Relaxed structures from a DFT study of these cases:
- a Si vacancy with added H near the interface of HfO2/SiO2 on Si0.75Ge0.25(001) strained to Si
- a Si vacancy near the interface of HfO2/SiO2 on Si0.75Ge0.25(001) strained to Si

They can include metastable forms and reference structures, such as a clean host or a free molecule. Learned potentials proposed many of the starting structures, and made any amorphous part.

A periodic cell (Ge22H5Hf33O130Si99, charge +1), relaxed in r2SCAN:
289
Lattice="10.8885 0 0 0 10.8885 0 1.0626 -0.3853 38.1647" pbc="T T T"
O 2.78 2.753 0.112
Si 3.994 3.841 0.23
O 8.25 8.128 0.159
Si 9.425 9.252 0.205
Si 1.533 1.732 0.324
Si 1.94 7.03 0.291
Si 4.007 9.374 0.288
Si 7.15 6.962 0.398
Si 7.44 1.78 0.489
Si 9.078 3.552 0.494
Si 0.181 8.106 1.509
Ge 2.757 0.036 1.551
Si 8.451 0.029 1.645
Si 5.608 2.744 1.622
Si 3.006 5.482 1.649
Ge 5.525 8.156 1.635
Ge 8.231 5.365 1.746
Ge 10.887 2.726 1.77
Si 4.211 1.351 2.951
Ge 1.485 4.187 2.998
Si 9.734 6.768 2.969
Si 1.446 9.499 2.974
Ge 6.95 9.592 2.972
Si 6.841 4.067 3.142
Si 4.268 6.785 3.114
Si 9.694 1.272 3.184
Si 5.537 0.017 4.382
Ge 2.835 2.704 4.379
Si 8.267 2.688 4.436
Si 11.009 5.473 4.444
Ge 8.325 8.134 4.366
Si 2.84 8.177 4.373
Si 5.572 5.446 4.524
Si 0.178 10.812 4.48
Si 1.486 6.829 5.747
Si 1.474 1.34 5.835
Si 6.899 1.34 5.761
Si 4.18 4.067 5.783
Si 9.644 4.072 5.79
Si 6.961 6.8 5.838
Si 4.203 9.528 5.771
Si 9.66 9.499 5.79
Si 2.883 0.017 7.173
Ge 8.266 -0.022 7.162
Ge 5.535 2.691 7.16
Si 10.949 2.69 7.206
Ge 2.814 5.433 7.156
Si 8.329 5.44 7.197
Ge 10.992 8.116 7.179
Si 5.577 8.175 7.172
Si 1.422 4.082 8.53
Si 4.209 6.794 8.512
Ge 1.474 9.553 8.54
Si 4.22 1.335 8.59
Si 9.546 1.359 8.625
Ge 6.915 4.082 8.569
Si 9.645 6.778 8.612
Si 6.929 9.507 8.582
Si 10.935 -0.014 9.919
Si 2.845 2.76 9.872
Si 5.572 5.472 9.948
Ge 2.853 8.113 9.937
Si 5.591 -0.022 9.963
Si 10.985 5.389 9.966
Si 8.29 8.164 9.965
Ge 8.098 2.647 10.146
Si 1.469 1.367 11.117
Si 4.106 4.211 11.209
Si 9.595 4.066 11.327
Si 1.469 6.76 11.314
Si 6.933 6.807 11.32
Si 4.279 9.469 11.251
Si 9.617 9.541 11.368
Si 6.62 1.246 11.677
Ge 2.909 0.067 12.438
Ge 11.028 2.656 12.555
Si 2.95 5.548 12.738
Ge 8.297 5.469 12.742
Si 11.037 8.156 12.705
Ge 5.663 8.201 12.758
Si 8.295 -0.013 12.873
H 6.177 3.253 13.625
Si 4.527 1.321 13.659
Si 1.637 9.548 13.837
Ge 1.565 4.056 13.874
Si 9.798 1.326 14.108
Si 9.732 6.812 14.12
Si 4.254 6.915 14.203
Si 7.073 4.185 14.357
Ge 7.056 9.502 14.387
Si 2.852 2.51 15.071
Si 0.66 0.185 15.268
Si 10.98 5.206 15.277
Si 3.281 8.798 15.323
Si 5.05 10.49 15.251
Si 8.794 2.969 15.421
O 1.874 1.267 15.488
Si 5.846 5.807 15.54
Si 8.271 7.836 15.682
O 9.93 4.075 15.886
O 7.029 6.835 15.994
H 0.898 5.868 16.322
O 3.183 3.229 16.492
H 5.199 0.202 16.608
O 8.269 2.147 16.725
O 11.329 10.36 16.73
O 2.546 8.7 16.807
O 5.078 5.46 16.924
O 8.968 8.083 17.138
Si 1.355 9.396 17.696
Si 2.66 3.311 18.042
O 6.564 3.611 17.962
O 10.135 5.906 18.146
Si 7.913 2.736 18.199
O 1.143 3.943 18.162
Si 5.352 4.638 18.287
O 11.285 8.264 18.331
Si 9.867 7.491 18.369
O 2.706 1.824 18.64
O 9.292 3.476 18.667
O 3.883 4.119 18.761
Si 10.594 4.475 18.796
O 2.028 10.223 18.903
O 7.429 1.575 19.183
O 5.963 5.546 19.471
Si 2.128 0.752 19.692
O 9.082 7.724 19.788
O 0.632 1.289 20.051
O 6.71 10.09 20.145
Si 7.572 0.564 20.431
O 10.826 4.716 20.365
O 9.178 0.291 20.546
O 3.009 0.616 21.028
Si 6.428 5.183 20.984
Si 10.435 1.047 21.204
O 7.883 4.537 21.225
Si 9.248 7.994 21.386
Hf 6.038 8.815 21.481
O 5.33 4.149 21.617
O 6.427 6.665 21.664
O 10.414 8.966 21.728
O 7.146 1.198 21.841
O 3.302 5.76 21.819
O 10.067 2.428 22.049
Hf 9.779 4.476 21.972
O 4.186 8.236 22.024
O 9.374 6.584 22.235
O 7.905 8.574 22.202
O 2.889 3.148 22.335
O 1.589 7.699 22.301
Si 3.929 4.369 22.363
O 11.071 0.286 22.487
Si 3.054 7.19 22.521
O 5.429 10.284 22.744
Hf 3.192 1.045 22.958
O 11.332 4.818 23.3
Hf 0.732 9.237 23.278
O 2.621 9.963 23.435
Hf 7.621 6.64 23.489
Hf 6.615 0.848 23.722
O 4.941 1.964 23.755
O 1.621 1.815 23.89
O 3.871 4.609 24.017
O 6.506 5.018 23.979
Hf 10.465 1.542 24.111
O 8.897 4.863 24.096
O 8.442 1.986 24.176
O 3.383 7.217 24.198
O 5.916 7.624 24.188
Hf 1.88 3.829 24.337
Hf 4.468 9.198 24.289
O 11.494 7.827 24.809
Hf 10.459 6.031 24.892
O 8.76 7.451 24.946
O 10.664 10.603 24.885
Hf 5.073 5.933 25.143
O 6.244 10.145 25.064
O 3.742 0.34 25.216
Hf 7.538 3.611 25.171
O 11.026 3.075 25.413
O 1.408 5.48 25.626
O 6.613 1.671 25.72
Hf 4.573 2.203 25.894
O 2.744 3.009 26.06
O 5.619 4.016 26.084
Hf 2.182 7.317 26.168
O 3.739 8.774 26.188
O 6.722 6.274 26.483
O 3.786 6.025 26.665
O 8.627 9.763 26.683
O 9.812 5.988 26.765
Hf 6.843 -0.254 26.93
Hf 8.321 7.581 26.944
Hf 10.544 10.42 26.941
O 1.475 0.773 27.005
O 1.299 9.115 27.025
O 8.019 3.754 27.068
Hf 3.04 10.473 27.062
O 9.941 1.451 27.19
Hf 0.952 2.711 27.311
O 4.712 0.881 27.516
O 6.518 8.806 27.724
Hf 6.524 4.908 28.045
O 1.96 6.895 28.227
O 9.99 7.932 28.183
O 7.284 1.122 28.363
O 10.407 3.906 28.364
Hf 8.892 2.489 28.538
O 2.254 3.777 28.477
O 4.918 3.651 28.593
Hf 3.39 5.459 28.644
O 8.039 6.162 28.704
Hf 9.969 5.845 28.909
O 5.235 6.373 29.007
O 2.782 9.713 29.024
O 10.633 10.325 29.026
Hf 0.846 8.503 29.134
Hf 5.607 1.871 29.361
O 0.926 1.856 29.505
Hf 5.77 8.313 29.546
O 7.303 3.457 29.562
O 5.417 10.47 29.819
O 3.736 1.498 30.056
O 11.079 6.927 30.278
O 9.282 1.872 30.437
Hf 2.357 2.955 30.355
O 2.911 5.102 30.534
O 7.381 8.181 30.529
Hf 10.9 0.478 30.739
Hf 3.616 10.352 30.676
O 9.532 4.657 30.896
O 0.918 9.351 31.046
O 4.406 8.457 31.052
O 5.849 2.495 31.401
Hf 7.927 3.23 31.549
O 1.946 0.847 31.756
O 1.05 3.681 31.807
Si 10.571 4.494 32.112
Si 7.703 8.388 32.097
O 3.494 3.368 32.228
O 7.064 4.913 32.229
Hf 11.154 7.858 32.292
O 9.877 0.074 32.433
O 2.382 7.205 32.419
O 9.163 7.827 32.37
O 7.453 9.937 32.464
Hf 2.506 5.175 32.603
Si 4.824 2.59 32.669
O 7.803 1.693 32.791
O 11.224 5.803 32.783
O 6.49 7.576 32.915
O 3.208 9.826 32.862
Si 8.402 0.229 33.071
Si 2.741 0.464 33.143
O 4.254 1.11 33.054
O 4.708 5.929 33.089
Hf 4.043 7.94 33.114
O 9.746 3.574 33.212
Si 6.357 5.923 33.235
O 5.417 3.312 34.012
O 11.18 8.703 34.098
O 1.904 0.766 34.457
O 2.42 5.164 34.572
O 8.248 0.043 34.699
O 7.158 5.816 34.657
Si 9.953 3.415 34.869
O 3.402 7.578 34.981
O 11.478 2.869 35.222
O 8.765 2.486 35.422
O 9.612 4.89 35.426
O 9.234 7.444 35.411
O 3.459 2.518 35.501
Si 5.085 2.775 35.527
Si 10.735 8.11 35.518
Si 1.924 1.943 35.576
Si 8.46 6.035 35.607
Si 2.418 6.416 35.587
Si 7.779 1.218 35.698
O 6.166 1.546 35.663
O 11.802 6.954 35.892
O 5.406 3.755 36.801
O 10.775 9.177 36.784
O 1.809 1.247 37.042
O 2.812 5.828 37.065
O 7.835 5.953 37.111
O 8.081 0.746 37.211
H 5.722 9.566 37.249
H 10.647 3.61 37.349
O 3.948 7.895 37.995

A periodic cell (Ge22H5Hf33O130Si99, charge +1), relaxed in r2SCAN:
289
Lattice="10.8885 0 0 0 10.8885 0 1.0626 -0.3853 38.1647" pbc="T T T"
O 2.802 2.821 0.123
Si 4.019 3.907 0.221
O 8.271 8.192 0.163
Si 9.449 9.313 0.195
Si 1.56 1.794 0.334
Si 1.968 7.095 0.293
Si 4.033 9.441 0.294
Si 7.177 7.021 0.397
Si 7.474 1.845 0.493
Si 9.114 3.621 0.495
Si 0.212 8.185 1.518
Ge 2.791 0.106 1.574
Si 5.645 2.827 1.624
Ge 5.556 8.226 1.646
Si 8.485 0.097 1.659
Si 3.038 5.551 1.659
Ge 10.918 2.799 1.788
Ge 8.272 5.435 1.755
Si 4.252 1.438 2.951
Ge 1.515 4.263 3.007
Si 9.764 6.85 2.974
Si 1.469 9.581 2.993
Ge 6.977 9.665 2.983
Si 4.291 6.864 3.126
Si 9.723 1.35 3.202
Si 6.87 4.155 3.152
Si 5.57 0.108 4.401
Ge 2.882 2.786 4.399
Ge 8.358 8.215 4.394
Si 2.87 8.262 4.395
Si 0.213 0.012 4.515
Si 8.289 2.772 4.455
Si 5.609 5.542 4.547
Si 0.147 5.554 4.459
Si 6.928 1.425 5.788
Si 4.225 4.156 5.799
Si 9.661 4.162 5.799
Si 1.511 6.915 5.759
Si 4.226 9.635 5.788
Si 9.68 9.59 5.818
Si 1.522 1.436 5.859
Si 6.978 6.915 5.878
Si 2.926 0.113 7.231
Ge 8.293 0.069 7.216
Ge 5.57 2.776 7.203
Si 10.98 2.785 7.207
Ge 2.858 5.532 7.162
Si 8.344 5.527 7.223
Ge 11.02 8.206 7.203
Si 5.612 8.335 7.22
Si 1.453 4.171 8.514
Si 4.255 6.919 8.5
Si 9.593 1.47 8.639
Ge 6.971 4.146 8.612
Si 9.65 6.88 8.626
Ge 1.494 9.644 8.575
Si 4.269 1.431 8.664
Si 6.91 9.702 8.702
Si 2.832 2.85 9.863
Si 11.039 5.502 9.943
Si 5.577 5.587 9.905
Si 10.946 0.071 9.969
Ge 2.902 8.222 9.967
Si 8.289 8.269 9.991
Si 5.666 0.249 10.207
Ge 8.128 2.668 10.218
Si 1.535 1.41 11.152
Si 9.683 4.12 11.241
Si 4.127 4.294 11.193
Si 6.959 6.849 11.305
Si 1.47 6.876 11.322
Si 4.35 9.561 11.287
Si 9.563 9.657 11.421
H 4.984 3.412 12.033
Si 6.617 1.641 12.273
Ge 2.943 0.095 12.552
Ge 11.039 2.674 12.578
Ge 8.328 5.432 12.692
Si 2.883 5.596 12.695
Si 11.001 8.234 12.68
Ge 5.661 8.19 12.804
Si 8.252 0.025 13.017
Si 4.576 1.218 13.886
Si 7.061 3.782 13.898
Ge 1.615 4.028 13.893
Si 1.674 9.498 13.859
Si 9.872 1.283 14.137
Si 9.769 6.789 14.05
Si 4.252 6.817 14.185
Ge 7.032 9.414 14.48
Si 2.879 2.453 15.12
Si 0.698 0.144 15.298
Si 8.784 2.95 15.325
Si 10.979 5.184 15.252
Si 5.874 5.483 15.326
Si 3.271 8.667 15.38
Si 5.02 10.345 15.42
O 1.864 1.251 15.576
Si 8.244 7.638 15.631
O 7.145 6.436 15.721
O 9.848 4.112 15.818
H 0.83 5.851 16.342
O 3.179 3.208 16.523
O 8.165 2.207 16.634
O 11.302 10.292 16.73
H 5.188 -0.039 16.813
O 5.218 5.17 16.783
O 2.466 8.559 16.83
O 8.833 7.878 17.141
Si 1.299 9.312 17.702
Si 2.656 3.276 18.062
Si 7.926 2.63 18.18
O 6.531 3.442 18.188
O 1.133 3.885 18.166
O 10.108 5.817 18.185
Si 5.365 4.55 18.268
O 11.179 8.219 18.326
Si 9.791 7.393 18.375
O 9.312 3.36 18.642
O 2.713 1.788 18.667
O 3.866 4.127 18.755
Si 10.584 4.386 18.806
O 1.999 10.16 18.882
O 7.568 1.348 19.064
O 5.949 5.549 19.407
Si 2.108 0.689 19.676
O 9.031 7.655 19.803
O 0.607 1.22 20.031
O 6.717 9.986 20.132
Si 7.589 0.456 20.401
O 10.815 4.616 20.377
O 9.181 0.17 20.623
Si 6.42 5.145 20.919
O 2.982 0.539 21.017
Si 10.439 0.972 21.209
O 7.873 4.489 21.17
Si 9.23 7.933 21.395
Hf 6.031 8.738 21.474
O 5.32 4.116 21.564
O 6.422 6.607 21.642
O 10.399 8.9 21.744
O 7.107 1.155 21.768
O 3.284 5.707 21.813
O 10.061 2.356 22.046
Hf 9.75 4.406 21.968
O 4.174 8.179 22.024
O 9.36 6.517 22.236
O 7.892 8.51 22.221
O 2.888 3.093 22.307
Si 3.927 4.315 22.334
O 1.578 7.644 22.303
O 11.113 0.234 22.486
Si 3.044 7.134 22.52
O 5.427 10.225 22.724
Hf 3.173 0.992 22.936
O 11.315 4.761 23.29
Hf 0.729 9.184 23.278
O 2.622 9.907 23.435
Hf 7.607 6.581 23.483
Hf 6.608 0.806 23.668
O 4.931 1.909 23.72
O 1.623 1.779 23.889
O 3.875 4.546 23.995
O 6.493 4.958 23.973
Hf 10.467 1.499 24.105
O 8.435 1.934 24.148
O 8.884 4.808 24.093
O 3.375 7.159 24.197
O 5.905 7.568 24.176
Hf 1.875 3.79 24.321
Hf 4.466 9.15 24.276
O 11.484 7.783 24.812
Hf 10.451 5.984 24.879
O 8.751 7.401 24.933
O 10.662 10.564 24.884
O 6.239 10.111 25.04
Hf 5.06 5.88 25.135
O 3.733 0.302 25.206
Hf 7.527 3.558 25.165
O 11.021 3.032 25.407
O 1.402 5.438 25.612
O 6.603 1.633 25.686
Hf 4.561 2.162 25.86
O 2.738 2.976 26.053
O 5.61 3.972 26.089
Hf 2.175 7.277 26.163
O 3.732 8.735 26.176
O 6.712 6.244 26.475
O 3.779 5.984 26.662
O 8.624 9.73 26.665
O 9.81 5.957 26.756
Hf 8.319 7.549 26.928
Hf 10.541 10.387 26.939
Hf 6.846 10.613 26.901
O 1.472 0.743 27.007
O 1.299 9.087 27.018
Hf 3.038 10.441 27.048
O 8.012 3.723 27.059
O 9.938 1.419 27.187
Hf 0.955 2.683 27.305
O 4.701 0.87 27.503
O 6.509 8.794 27.712
Hf 6.523 4.887 28.042
O 1.953 6.865 28.221
O 9.995 7.911 28.164
O 7.274 1.103 28.341
O 10.404 3.88 28.357
Hf 8.889 2.462 28.528
O 2.252 3.757 28.477
O 4.914 3.651 28.618
Hf 3.397 5.437 28.648
O 8.043 6.141 28.696
Hf 9.974 5.825 28.896
O 5.238 6.367 29.003
O 2.788 9.685 29.014
O 10.631 10.301 29.027
Hf 0.851 8.483 29.126
Hf 5.603 1.851 29.352
O 0.928 1.837 29.51
Hf 5.773 8.309 29.539
O 7.307 3.437 29.555
O 5.41 10.464 29.817
O 3.734 1.484 30.057
O 11.074 6.918 30.273
O 9.279 1.85 30.431
Hf 2.358 2.943 30.358
O 2.902 5.094 30.537
O 7.389 8.194 30.523
Hf 10.901 0.462 30.737
Hf 3.604 10.338 30.67
O 9.542 4.64 30.893
O 4.41 8.45 31.049
O 0.939 9.34 31.039
O 5.857 2.479 31.397
Hf 7.931 3.22 31.541
O 1.95 0.84 31.764
O 1.058 3.669 31.817
Si 10.579 4.487 32.111
Si 7.714 8.39 32.092
O 3.505 3.365 32.228
O 7.076 4.905 32.231
Hf 11.165 7.85 32.284
O 9.887 0.07 32.441
O 2.393 7.197 32.42
O 9.173 7.826 32.364
O 7.465 9.934 32.482
Hf 2.515 5.168 32.609
Si 4.836 2.585 32.668
O 7.816 1.694 32.797
O 11.235 5.798 32.779
O 6.501 7.571 32.905
O 3.219 9.824 32.864
Si 8.414 0.231 33.082
Si 2.752 0.462 33.149
O 4.263 1.11 33.067
O 4.722 5.926 33.097
Hf 4.058 7.938 33.105
O 9.755 3.579 33.22
Si 6.372 5.92 33.235
O 5.435 3.315 34.005
O 11.197 8.71 34.086
O 1.924 0.774 34.47
O 2.428 5.184 34.584
O 8.262 0.059 34.714
O 7.178 5.827 34.658
Si 9.969 3.433 34.873
O 3.418 7.599 34.978
O 11.494 2.884 35.226
O 8.782 2.508 35.432
O 9.63 4.91 35.431
O 9.253 7.467 35.41
O 3.477 2.539 35.505
Si 5.102 2.797 35.526
Si 10.754 8.135 35.512
Si 1.943 1.961 35.579
Si 8.48 6.057 35.606
Si 2.433 6.443 35.59
Si 7.797 1.24 35.709
O 6.184 1.57 35.682
O 11.819 6.982 35.903
O 5.423 3.797 36.788
O 10.794 9.216 36.77
O 1.833 1.285 37.057
O 2.838 5.88 37.077
O 7.86 5.997 37.117
O 8.105 0.784 37.229
H 5.742 9.639 37.256
H 10.694 3.682 37.354
O 3.981 7.957 38

A periodic cell (Ge22H5Hf33O130Si99, charge +1), relaxed in HSE06:
289
Lattice="10.8885 0 0 0 10.8885 0 1.0626 -0.3853 38.1647" pbc="T T T"
O 2.836 2.776 0.123
Si 4.041 3.87 0.226
O 8.307 8.144 0.173
Si 9.472 9.275 0.204
Si 1.592 1.753 0.335
Si 1.994 7.073 0.288
Si 4.064 9.405 0.28
Si 7.199 6.988 0.406
Si 7.493 1.807 0.494
Si 9.128 3.572 0.499
Si 0.24 8.147 1.499
Ge 2.826 0.069 1.552
Si 8.512 0.057 1.634
Si 5.669 2.787 1.609
Si 3.064 5.52 1.633
Ge 5.577 8.188 1.63
Ge 8.291 5.393 1.745
Ge 0.057 2.759 1.769
Si 4.293 1.393 2.937
Ge 1.547 4.228 2.985
Si 9.804 6.798 2.952
Si 1.511 9.53 2.965
Ge 7.012 9.624 2.96
Si 6.897 4.095 3.138
Si 4.323 6.814 3.108
Si 9.758 1.296 3.174
Ge 2.92 2.754 4.348
Ge 8.394 8.165 4.336
Si 5.613 0.058 4.361
Si 8.333 2.716 4.415
Si 0.189 5.519 4.425
Si 2.9 8.212 4.359
Si 0.254 -0.04 4.466
Si 5.633 5.481 4.512
Si 6.98 1.366 5.749
Si 1.551 6.868 5.738
Si 4.275 9.575 5.737
Si 1.58 1.38 5.791
Si 4.237 4.122 5.782
Si 9.713 4.106 5.752
Si 7.032 6.836 5.809
Si 9.74 9.516 5.76
Ge 8.365 -0.004 7.143
Si 2.961 0.055 7.149
Ge 5.604 2.719 7.12
Si 11.072 2.748 7.125
Si 5.642 8.224 7.12
Ge 2.878 5.505 7.156
Si 8.4 5.476 7.155
Ge 11.058 8.153 7.172
Si 9.77 1.35 8.516
Si 1.487 4.121 8.514
Ge 6.976 4.124 8.512
Si 4.294 6.885 8.495
Si 7.029 9.499 8.543
Ge 1.567 9.582 8.527
Si 4.285 1.388 8.563
Si 9.71 6.794 8.59
Si 2.896 2.813 9.831
Si 5.668 -0.005 9.898
Si 11.084 0.02 9.944
Ge 8.36 2.71 9.933
Si 5.609 5.538 9.857
Si 11.055 5.443 9.957
Si 8.351 8.145 9.964
Ge 2.953 8.21 9.966
Si 7.2 1.114 11.243
Si 1.635 1.402 11.171
Si 4.209 4.234 11.184
Si 9.678 4.087 11.311
Si 1.533 6.823 11.3
Si 6.968 6.762 11.298
Si 9.709 9.535 11.316
Si 4.394 9.574 11.315
H 5.126 3.314 11.925
Ge 11.075 2.642 12.535
Ge 3.2 0.285 12.584
Ge 8.136 5.247 12.735
Si 2.944 5.567 12.704
Ge 5.692 8.159 12.737
Si 11.098 8.181 12.693
Si 8.375 -0.091 12.886
Si 1.749 9.65 13.814
Ge 1.568 4.059 13.88
Si 9.671 6.747 14.001
Si 9.822 1.304 14.076
Si 4.701 1.623 14.228
Si 4.244 6.916 14.189
Si 6.653 3.681 14.294
Ge 7.024 9.433 14.374
Si 2.771 2.563 15.223
Si 10.836 5.139 15.192
Si 0.658 0.194 15.258
Si 8.626 2.843 15.349
Si 3.303 8.826 15.349
Si 5.133 10.491 15.446
Si 5.762 5.632 15.462
O 1.78 1.329 15.606
Si 8.227 7.689 15.601
O 9.67 4.071 15.689
O 7.098 6.521 15.754
H 0.656 5.749 16.331
O 3.039 3.36 16.597
O 8.223 2.078 16.727
O 11.264 10.309 16.67
O 2.504 8.689 16.798
H 5.454 -0.142 16.878
O 5.072 5.434 16.918
O 8.844 7.96 17.093
Si 1.291 9.382 17.661
O 6.495 3.554 17.947
Si 7.862 2.704 18.183
Si 2.589 3.366 18.152
O 10.067 5.895 18.182
O 1.073 3.968 18.264
Si 5.323 4.62 18.293
Si 9.781 7.475 18.347
O 11.192 8.263 18.274
O 9.226 3.474 18.64
O 2.657 1.864 18.708
O 3.852 4.156 18.823
Si 10.509 4.477 18.846
O 1.954 10.24 18.853
O 7.397 1.556 19.188
O 5.977 5.516 19.46
Si 2.061 0.74 19.694
O 9.027 7.749 19.774
O 0.563 1.257 20.06
O 6.651 10.082 20.143
Si 7.519 0.548 20.435
O 10.718 4.707 20.409
O 9.12 0.269 20.57
O 2.934 0.579 21.029
Si 6.383 5.172 20.993
Si 10.378 1.023 21.22
O 7.818 4.511 21.27
Si 9.196 7.98 21.379
Hf 5.987 8.802 21.477
O 5.269 4.155 21.614
O 6.374 6.656 21.662
O 7.088 1.185 21.84
O 3.242 5.756 21.836
O 10.363 8.935 21.754
Hf 9.702 4.451 22.023
O 4.143 8.224 22.026
O 10.022 2.403 22.064
O 9.305 6.567 22.22
O 7.853 8.558 22.193
O 2.848 3.143 22.343
O 1.551 7.7 22.314
Si 3.877 4.368 22.37
O 11.014 0.265 22.501
Si 3.012 7.188 22.534
O 5.396 10.263 22.754
Hf 3.138 1.033 22.953
O 11.273 4.804 23.324
Hf 0.69 9.227 23.291
O 2.583 9.955 23.445
Hf 7.574 6.641 23.493
Hf 6.573 0.839 23.721
O 4.888 1.938 23.753
O 1.575 1.811 23.882
O 3.829 4.603 24.021
O 6.466 5.016 23.99
Hf 10.428 1.533 24.122
O 8.85 4.866 24.112
O 8.4 1.986 24.182
O 3.346 7.215 24.206
O 5.874 7.614 24.2
Hf 1.836 3.823 24.349
Hf 4.43 9.195 24.302
O 11.458 7.822 24.824
Hf 10.421 6.029 24.905
O 8.724 7.439 24.95
O 10.632 10.602 24.902
O 6.209 10.146 25.074
O 3.703 0.328 25.23
Hf 7.49 3.609 25.185
Hf 5.036 5.92 25.154
O 10.998 3.058 25.425
O 1.37 5.478 25.63
O 6.568 1.673 25.709
Hf 4.531 2.189 25.883
O 2.705 2.999 26.06
O 5.577 4.007 26.092
Hf 2.149 7.312 26.179
O 3.7 8.77 26.196
O 6.691 6.265 26.492
O 3.749 6.025 26.674
O 8.598 9.762 26.691
O 9.777 5.99 26.776
Hf 6.815 -0.255 26.936
O 1.447 0.767 27.023
Hf 8.293 7.577 26.951
O 1.271 9.114 27.039
Hf 10.518 10.421 26.956
O 7.978 3.75 27.078
Hf 3.008 10.466 27.079
O 9.921 1.45 27.21
Hf 0.926 2.704 27.328
O 4.682 0.888 27.516
O 6.502 8.807 27.732
Hf 6.502 4.914 28.062
O 1.933 6.893 28.233
O 9.966 7.926 28.188
O 7.254 1.13 28.357
O 10.377 3.906 28.37
Hf 8.864 2.491 28.546
O 2.234 3.775 28.487
O 4.901 3.667 28.625
Hf 3.368 5.46 28.655
O 8.015 6.168 28.712
Hf 9.946 5.85 28.913
O 5.208 6.384 29.013
O 2.76 9.709 29.038
O 10.613 10.32 29.036
Hf 0.823 8.503 29.14
Hf 5.587 1.876 29.366
O 0.913 1.859 29.525
O 7.288 3.459 29.575
Hf 5.763 8.32 29.559
O 5.394 10.467 29.808
O 3.725 1.498 30.068
O 11.056 6.929 30.28
O 9.258 1.864 30.436
Hf 2.348 2.959 30.367
O 2.888 5.096 30.541
O 7.374 8.206 30.544
Hf 10.884 0.476 30.747
Hf 3.602 10.355 30.684
O 9.533 4.639 30.922
O 0.896 9.349 31.049
O 4.405 8.47 31.063
O 5.848 2.484 31.41
Hf 7.92 3.23 31.561
O 1.94 0.837 31.768
O 1.057 3.678 31.827
Si 10.577 4.485 32.132
Si 7.708 8.401 32.108
O 3.503 3.377 32.228
O 7.068 4.912 32.251
Hf 11.154 7.853 32.299
O 9.873 0.087 32.443
O 2.392 7.204 32.426
O 9.165 7.839 32.373
O 7.458 9.944 32.489
Hf 2.51 5.179 32.616
Si 4.822 2.589 32.674
O 7.81 1.7 32.807
O 11.235 5.801 32.781
O 6.501 7.582 32.923
O 3.212 9.832 32.865
Si 8.405 0.239 33.089
O 4.245 1.113 33.054
O 4.726 5.943 33.11
Hf 4.052 7.944 33.121
Si 2.739 0.464 33.153
O 9.771 3.574 33.243
Si 6.373 5.932 33.253
O 5.422 3.303 34.014
O 11.189 8.7 34.099
O 1.916 0.774 34.471
O 2.432 5.19 34.582
O 8.26 0.054 34.714
O 7.183 5.835 34.669
Si 9.98 3.42 34.896
O 3.417 7.602 34.985
O 11.504 2.873 35.251
O 8.796 2.486 35.441
O 9.625 4.892 35.447
O 9.262 7.448 35.422
O 3.482 2.52 35.51
Si 5.105 2.779 35.534
Si 10.757 8.121 35.526
Si 1.95 1.945 35.596
Si 8.484 6.046 35.622
Si 2.44 6.441 35.595
Si 7.802 1.228 35.716
O 6.192 1.559 35.676
O 11.827 6.974 35.905
O 5.434 3.77 36.793
O 10.803 9.196 36.781
O 1.86 1.249 37.059
O 2.849 5.868 37.07
O 7.865 5.98 37.125
O 8.106 0.766 37.228
H 5.78 9.594 37.243
H 10.691 3.636 37.355
O 4.002 7.933 37.989
